Relaxed structures: P63/mmc Mg(0001) on R-3m NaYS2(10-14)

15 cells of Mg(0001) on 4 of NaYS2(10-14), with [2-750] along [4-40-1]; the film is strained by +0.8% and −2.1% in the plane and +0.4% along its normal. The learned potential PET-MAD placed the film on the substrate, for up to three pairs of terminations. DFT then relaxed up to 6 Å on each side of the interface, with the rest of the substrate held and the rest of the film rigid, and the same atoms of each slab alone.

The interface (Mg75Na28S56Y28), relaxed in r2SCAN+rVV10:
187
Lattice="7.9174 7.9919 0 -7.9174 7.9919 0 0 0 44.8" pbc="T T F"
S -5.935 6.346 7.178
S -1.977 6.346 7.178
S 1.982 6.346 7.178
S 5.941 6.346 7.178
Na -3.955 4.247 7.3
Na 0.003 4.247 7.3
Na 3.962 4.247 7.3
Na 0.003 12.239 7.3
S -1.979 2.053 7.377
S 1.98 2.053 7.377
S -1.979 10.045 7.377
S 1.98 10.045 7.377
Y 0.002 0.126 7.462
Y -3.957 8.118 7.462
Y 0.002 8.118 7.462
Y 3.96 8.118 7.462
S 0 0.292 10.102
Y -1.979 2.21 10.107
Y 1.979 2.21 10.107
Na -5.94 6.169 10.096
Na -1.981 6.169 10.096
Na 1.978 6.169 10.096
Na 5.936 6.169 10.096
S -3.959 8.284 10.102
S 0 8.284 10.102
S 3.959 8.284 10.102
Y -1.979 10.202 10.107
Y 1.979 10.202 10.107
S -3.96 4.085 10.198
S -0.001 4.085 10.198
S 3.958 4.085 10.198
S -0.001 12.077 10.198
Na 0 0.148 12.939
S -1.979 2.248 12.868
S 1.979 2.248 12.868
Y -3.959 4.144 12.939
Y 0 4.144 12.939
Y 3.959 4.144 12.939
Na -3.959 8.14 12.939
Na 0 8.14 12.939
Na 3.959 8.14 12.939
S -1.979 10.239 12.868
S 1.979 10.239 12.868
Y 0 12.136 12.939
S -5.938 6.041 13.01
S -1.979 6.041 13.01
S 1.979 6.041 13.01
S 5.938 6.041 13.01
S -3.959 4.208 15.681
S 0 4.208 15.681
S 3.959 4.208 15.681
S 0 12.2 15.681
S 0 0.01 15.822
Na -1.979 2.109 15.751
Na 1.979 2.109 15.751
Y -5.938 6.105 15.751
Y -1.979 6.105 15.751
Y 1.979 6.105 15.751
Y 5.938 6.105 15.751
S -3.959 8.002 15.822
S 0 8.002 15.822
S 3.959 8.002 15.822
Na -1.979 10.101 15.751
Na 1.979 10.101 15.751
S -5.938 6.169 18.493
S -1.979 6.169 18.493
S 1.979 6.169 18.493
S 5.938 6.169 18.493
Y 0 0.074 18.563
Na -3.959 4.07 18.563
Na 0 4.07 18.563
Na 3.959 4.07 18.563
Y -3.959 8.066 18.563
Y 0 8.066 18.563
Y 3.959 8.066 18.563
S -5.938 9.963 18.634
S -1.979 9.963 18.634
S 1.979 9.963 18.634
S 5.938 9.963 18.634
Na 0 12.062 18.563
S 0 0.14 21.28
S -3.957 8.108 21.282
S -0.002 8.108 21.282
S 3.959 8.132 21.28
Y -1.979 2.042 21.37
Y 1.994 2.024 21.378
Na -1.979 5.998 21.396
Na 2.005 6.012 21.385
Na 5.938 6.013 21.358
Y -1.979 10.016 21.366
Y 1.965 10.016 21.378
Na 1.954 14.004 21.385
S 0.023 3.917 21.481
S -3.949 11.899 21.487
S -0.009 11.899 21.487
S 3.936 11.909 21.481
Na -3.951 7.856 24.035
Na -0.007 7.856 24.034
Na 3.981 7.952 24.041
Na -0.022 15.944 24.041
S 2.015 2.04 24.134
S -1.979 2.088 24.089
S -1.979 10.007 24.098
S 1.945 10.031 24.133
Y -3.955 3.991 24.197
Y -0.003 3.991 24.197
Y -3.953 11.985 24.23
Y -0.005 11.985 24.23
S -1.979 13.863 24.197
S -1.979 5.8 24.325
S 2.021 5.857 24.29
S 1.939 13.849 24.289
Mg 5.94 6.452 26.715
Mg -1.977 9.469 26.675
Mg 2.656 6.517 26.836
Mg -5.248 9.408 26.829
Mg 1.295 9.409 26.826
Mg 1.308 14.508 26.834
Mg -0.431 1.218 27.336
Mg -3.525 6.724 27.301
Mg -0.429 6.725 27.301
Mg 4.396 9.21 27.335
Mg -1.977 3.99 27.377
Mg 1.106 3.958 27.539
Mg 2.858 11.95 27.539
Mg -3.605 11.911 27.592
Mg -0.348 11.911 27.592
Mg 4.347 6.013 29.805
Mg -3.54 8.667 29.807
Mg -0.413 8.667 29.806
Mg -0.382 14.005 29.804
Mg -1.976 5.945 29.901
Mg -5.143 5.967 29.884
Mg 1.19 5.967 29.884
Mg -6.67 8.615 29.852
Mg 2.717 8.615 29.852
Mg -0.418 3.24 30.03
Mg 2.745 3.27 30.044
Mg 5.941 8.595 29.961
Mg 4.383 11.232 30.031
Mg -1.977 11.289 30.047
Mg 1.22 11.262 30.044
Mg -0.393 1.456 32.546
Mg -1.976 4.12 32.546
Mg 1.191 4.12 32.546
Mg -3.56 6.784 32.546
Mg -0.393 6.784 32.546
Mg 2.774 6.784 32.546
Mg 5.941 6.784 32.546
Mg -5.143 9.448 32.546
Mg -1.976 9.448 32.546
Mg 1.191 9.448 32.546
Mg 4.358 9.448 32.546
Mg -3.56 12.112 32.546
Mg -0.393 12.112 32.546
Mg 2.774 12.112 32.546
Mg 1.191 14.776 32.546
Mg -0.393 3.271 35.149
Mg 2.774 3.271 35.149
Mg -5.144 5.935 35.149
Mg -1.977 5.935 35.149
Mg 1.19 5.935 35.149
Mg 4.357 5.935 35.149
Mg -6.727 8.599 35.149
Mg -3.56 8.599 35.149
Mg -0.393 8.599 35.149
Mg 2.774 8.599 35.149
Mg 5.941 8.599 35.149
Mg -1.977 11.262 35.149
Mg 1.19 11.262 35.149
Mg 4.357 11.262 35.149
Mg -0.393 13.927 35.149
Mg -0.394 1.456 37.774
Mg -1.978 4.12 37.774
Mg 1.189 4.12 37.774
Mg -3.561 6.784 37.774
Mg -0.394 6.784 37.774
Mg 2.773 6.784 37.774
Mg 5.94 6.784 37.774
Mg -5.145 9.448 37.774
Mg -1.978 9.448 37.774
Mg 1.189 9.448 37.774
Mg 4.356 9.448 37.774
Mg -3.561 12.112 37.774
Mg -0.394 12.112 37.774
Mg 2.773 12.112 37.774
Mg 1.189 14.776 37.774

The strained slab of P63/mmc Mg(0001) alone (Mg75), relaxed in r2SCAN+rVV10:
75
Lattice="7.9174 7.9919 0 -7.9174 7.9919 0 0 0 24" pbc="T T F"
Mg -0.392 1.458 6.778
Mg -1.977 4.121 6.776
Mg 1.191 4.122 6.777
Mg -6.723 6.786 6.785
Mg -3.554 6.788 6.786
Mg -0.396 6.784 6.776
Mg 2.772 6.785 6.779
Mg 5.943 6.787 6.777
Mg 1.19 9.449 6.778
Mg 4.358 9.449 6.777
Mg -5.142 9.45 6.78
Mg -1.976 9.455 6.783
Mg -3.556 12.116 6.775
Mg -0.391 12.115 6.773
Mg 2.774 12.113 6.776
Mg -0.393 3.293 9.402
Mg 2.775 3.294 9.401
Mg -5.145 5.956 9.402
Mg -1.977 5.955 9.401
Mg 1.191 5.956 9.404
Mg 4.358 5.955 9.402
Mg -6.728 8.62 9.404
Mg -3.561 8.62 9.408
Mg -0.395 8.62 9.401
Mg 2.775 8.62 9.402
Mg 5.941 8.62 9.403
Mg -1.976 11.284 9.4
Mg 1.19 11.283 9.4
Mg 4.357 11.284 9.401
Mg -0.394 13.946 9.403
Mg -0.393 1.459 12
Mg -1.976 4.123 12
Mg 1.191 4.123 12
Mg -3.56 6.786 12
Mg -0.393 6.787 12
Mg 2.774 6.787 12
Mg 5.941 6.787 12
Mg -5.143 9.45 12
Mg -1.976 9.45 12
Mg 1.191 9.45 12
Mg 4.358 9.45 12
Mg -3.56 12.114 12
Mg -0.393 12.114 12
Mg 2.774 12.114 12
Mg 1.191 14.778 12
Mg -0.393 3.273 14.603
Mg 2.774 3.273 14.603
Mg -5.144 5.937 14.603
Mg -1.976 5.937 14.603
Mg 1.19 5.937 14.603
Mg 4.357 5.937 14.603
Mg -6.727 8.601 14.603
Mg -3.56 8.601 14.603
Mg -0.393 8.601 14.603
Mg 2.774 8.601 14.603
Mg 5.941 8.601 14.603
Mg -1.977 11.265 14.603
Mg 1.19 11.265 14.603
Mg 4.357 11.265 14.603
Mg -0.393 13.929 14.603
Mg -0.394 1.458 17.227
Mg -1.977 4.122 17.227
Mg 1.19 4.122 17.227
Mg -3.561 6.786 17.227
Mg -0.394 6.786 17.227
Mg 2.773 6.786 17.227
Mg 5.94 6.786 17.227
Mg -5.144 9.45 17.227
Mg -1.977 9.45 17.227
Mg 1.19 9.45 17.227
Mg 4.356 9.45 17.227
Mg -3.561 12.114 17.227
Mg -0.394 12.114 17.227
Mg 2.773 12.114 17.227
Mg 1.19 14.778 17.227
